Relaxed point defects in SrAlO3 (Pm-3m)

Each is one defect in a periodic cell, named by the atoms that it adds and removes. Nearby atoms may have rearranged, and its site needn't be the most stable one. Unless it was free, the lattice is the bulk crystal's, which may come from another functional.

One O vacancy (Al12O35Sr12, net moment 10 μB), relaxed in r2SCAN:
59
Lattice="3.7988 7.5976 3.7988 3.7988 3.7988 -7.5976 -7.5976 3.7988 3.7988" pbc="T T T"
O 2.007 3.878 -5.705
Al 1.671 5.698 -5.7
O 5.591 7.518 -5.691
O 2.005 5.694 -3.872
Sr -0.012 3.8 -3.786
Sr 0 7.598 -3.799
Sr 3.806 7.645 -3.758
O 5.698 9.497 -3.799
O -1.889 3.788 -1.881
O 1.899 3.799 -1.899
Al -1.909 5.719 -1.889
O -0.002 5.738 -1.936
Al 1.904 5.694 -1.916
O 1.942 7.582 -1.91
O -2.009 7.677 -1.888
Al -1.671 9.497 -1.898
O 0.094 9.483 -1.908
Al 1.934 9.494 -1.904
O 3.817 9.541 -1.893
Al 5.713 9.515 -1.906
O 1.899 11.396 -1.899
Sr 0 3.855 -0.054
O -1.995 9.5 -0.068
O -5.683 5.71 -0.01
O -1.899 5.698 0
O 1.885 5.686 0.01
Sr 0.024 7.59 0.009
Sr 3.799 7.598 0
O 1.921 9.492 0.009
Sr 0.017 11.395 0.024
O 1.858 13.308 0.022
O -1.803 1.896 0.068
Sr -3.799 7.541 0.054
O -1.789 3.719 1.888
Al -5.702 5.702 1.916
O -3.796 5.658 1.936
Al -1.89 5.677 1.889
O -0.001 5.729 1.888
Al 1.885 5.68 1.906
O -1.91 7.608 1.881
O 1.911 7.605 1.915
O -3.804 9.486 1.927
Al -1.911 9.499 1.882
O 0 9.497 1.899
Al 1.911 9.495 1.916
O 3.804 9.508 1.872
O -1.911 11.389 1.883
O 0.001 13.265 1.91
O -1.858 5.685 3.776
Sr -3.786 7.596 3.786
Sr -0.017 7.598 3.775
O -1.921 9.502 3.79
Sr -0.024 11.404 3.79
O -5.804 5.702 3.872
O -3.817 9.453 5.691
Al -1.934 9.499 5.703
O -0.094 9.51 5.707
O -1.942 11.412 5.709
Sr -3.806 11.349 7.557
